Relaxed surfaces of GeTe2 (I-42d)

Miller indices refer to the conventional cell with roughly a = 6.5 Å, c = 10.2 Å. A slab's termination, or an adsorbate's site, needn't be the most stable one. Unless it was free, the lattice is the bulk crystal's, which may come from another functional.

A (101) slab (12 Ge and 24 Te atoms), relaxed in r2SCAN with the first 14 atoms held:
36
Lattice="6.9084 0 0 -0.8698 11.4194 0 0 0 30.7058" pbc="T T F"
Te -0.082 1.92 12.612
Te 2.937 7.629 12.612
Te 3.331 3.718 14.02
Te -0.558 9.428 14.02
Ge 0.87 3.193 14.668
Ge 3.889 8.903 14.668
Te -0.123 5.495 15.353
Te 2.896 11.205 15.353
Ge 4.324 5.02 16.038
Ge 0.435 10.73 16.038
Te 0.353 1.64 16.686
Te 3.372 7.35 16.686
Te 3.807 3.516 18.094
Te -0.082 9.226 18.094
Te 2.157 11.018 7.383
Te 2.361 8.514 8.53
Te 6.134 1.996 8.581
Ge -0.339 7.394 8.742
Ge 3.744 1.284 9.319
Te 2.646 3.623 9.444
Te 6.062 9.6 10.18
Ge 0.258 3.443 10.499
Ge 3.593 9.333 10.787
Te -0.288 5.943 10.996
Te 3.401 0.113 11.577
Te 3.246 11.176 19.107
Te 0.528 5.42 19.607
Ge 0.914 10.64 20.019
Ge 4.974 4.738 20.099
Te 3.897 6.956 20.809
Te 0.596 1.318 21.015
Ge 4.991 0.717 21.316
Ge 1.58 6.221 21.928
Te 4.276 3.114 22.062
Te 1.117 9.126 22.226
Te 3.309 10.499 23.248

A (103) slab (20 Ge and 40 Te atoms), relaxed in r2SCAN with the first 26 atoms held:
60
Lattice="6.4589 0 0 0 21.9755 0 0 0 29.4945" pbc="T T F"
Te 1.571 0.008 11.7
Te 4.8 10.996 11.7
Te 1.615 4.117 12.441
Te 4.844 15.104 12.441
Ge 3.229 6.113 12.843
Ge 0 17.101 12.843
Te 1.659 8.148 13.224
Te 4.888 19.136 13.224
Ge 3.229 10.183 13.605
Ge 0 21.171 13.605
Te 4.844 1.192 14.006
Te 1.615 12.179 14.006
Te 4.8 5.301 14.747
Te 1.571 16.288 14.747
Te 4.844 9.409 15.488
Te 1.615 20.397 15.488
Ge 3.229 0.418 15.89
Ge 0 11.406 15.89
Te 1.659 2.453 16.271
Te 4.888 13.441 16.271
Ge 3.229 4.488 16.652
Ge 0 15.476 16.652
Te 1.615 6.484 17.053
Te 4.844 17.472 17.053
Te 1.571 10.593 17.794
Te 4.8 21.581 17.794
Te 5.855 7.512 7.497
Te 3.992 15.639 8.14
Te 2.02 1.292 8.237
Te 4.891 13.014 8.208
Ge 6.279 9.959 8.34
Te 1.368 5.882 8.501
Te 2.244 9.588 9.049
Te 5.134 20.679 9.141
Ge 2.519 20.799 9.082
Ge 6.423 0.879 9.749
Ge 3.158 11.904 9.854
Te 4.869 2.919 10.115
Ge 0.022 4.932 10.552
Te 1.446 13.671 10.609
Ge 3.11 15.665 10.572
Te 1.585 17.765 10.858
Te 4.797 6.892 10.958
Te 4.797 3.709 18.537
Te 1.585 14.812 18.636
Ge 0.022 5.67 18.943
Ge 3.11 16.912 18.922
Te 1.446 18.906 18.886
Te 4.869 7.682 19.38
Ge 3.158 20.673 19.641
Ge 6.423 9.722 19.746
Te 2.244 1.013 20.445
Ge 2.519 11.778 20.413
Te 5.134 11.897 20.354
Te 1.368 4.719 20.993
Ge 6.279 0.643 21.154
Te 2.02 9.309 21.258
Te 4.891 19.563 21.286
Te 3.992 16.938 21.355
Te 5.855 3.089 21.997

A (101) slab (6 Ge and 12 Te atoms), relaxed in r2SCAN with the first 6 atoms held:
18
Lattice="6.4589 0 0 -3.2294 6.1071 0 0 0 29.298" pbc="T T F"
Te 1.571 5.137 12.612
Te 1.615 1.207 14.02
Ge 0 5.383 14.668
Te -1.571 3.43 15.353
Ge 0 1.476 16.038
Te 1.615 5.652 16.686
Te -1.332 2.744 7.443
Te 1.165 3.985 8.507
Ge 3.387 2.574 9.323
Te 1.708 0.607 9.764
Ge -0.145 4.746 10.705
Te 4.612 3.012 11.567
Te 1.557 1.744 18.075
Te -1.639 3.977 19.388
Ge -0.089 2.024 20.082
Te 4.855 0.008 20.762
Ge 3.32 4.287 21.56
Te 1.533 2.397 22.068

A (213) slab (10 Ge and 20 Te atoms), relaxed in r2SCAN with the first 12 atoms held:
30
Lattice="6.9084 0 0 3.0193 14.1233 0 0 0 26.9579" pbc="T T F"
Te 6.35 3.832 11.562
Te 2.896 5.987 12.101
Ge 3.889 3.599 12.363
Te 6.392 8.213 12.61
Ge 7.343 5.815 12.917
Te 2.937 10.489 13.179
Te 6.35 12.693 13.779
Te 6.785 0.725 14.318
Ge 3.889 12.461 14.58
Te 3.372 2.951 14.826
Ge 4.324 0.552 15.134
Te 6.826 5.227 15.396
Te 2.42 0.274 7.012
Ge 9.744 13.729 7.636
Te 6.006 2.235 8.064
Ge 3.709 1.479 8.757
Te 2.553 9.135 9.376
Ge 6.921 8.809 9.993
Te 6.078 11.277 9.967
Te 9.634 13.518 10.297
Ge 3.579 11.112 10.707
Te 2.593 1.727 11.011
Te 6.849 9.399 15.318
Te 3.607 6.933 16.195
Ge 7.97 7.269 16.494
Ge 4.398 9.424 16.532
Te 2.722 11.756 16.903
Te 7.802 13.948 17.573
Te 5.916 9.708 18.703
Te 7.106 7.268 18.945

A (100) slab (10 Ge and 20 Te atoms), relaxed in r2SCAN:
30
Lattice="6.4589 0 0 0 10.3667 0 0 0 30.4072" pbc="T T F"
Ge 3.209 1.344 7.84
Te 4.4 3.591 8.517
Te 5.926 9.828 8.465
Te 1.612 6.513 8.67
Te 1.132 1.465 9.417
Ge 3.194 5.15 10.21
Ge 0.123 7.944 10.25
Te 4.804 6.635 11.646
Te 4.768 1.273 11.995
Te 1.68 4.062 12.031
Te 1.584 8.899 12.17
Ge 3.204 2.612 13.584
Ge 6.395 10.35 13.579
Te 1.535 1.345 15.128
Te 4.793 3.888 15.204
Te 4.809 9.071 15.204
Te 1.535 6.43 15.28
Ge 3.204 5.163 16.823
Ge 6.395 7.792 16.828
Te 1.584 9.243 18.237
Te 1.68 3.713 18.377
Te 4.768 6.502 18.412
Te 4.804 1.14 18.761
Ge 3.194 2.625 20.197
Ge 0.123 10.198 20.157
Te 1.132 6.311 20.99
Te 1.612 1.262 21.737
Te 4.4 4.184 21.89
Te 5.926 8.313 21.942
Ge 3.209 6.431 22.567
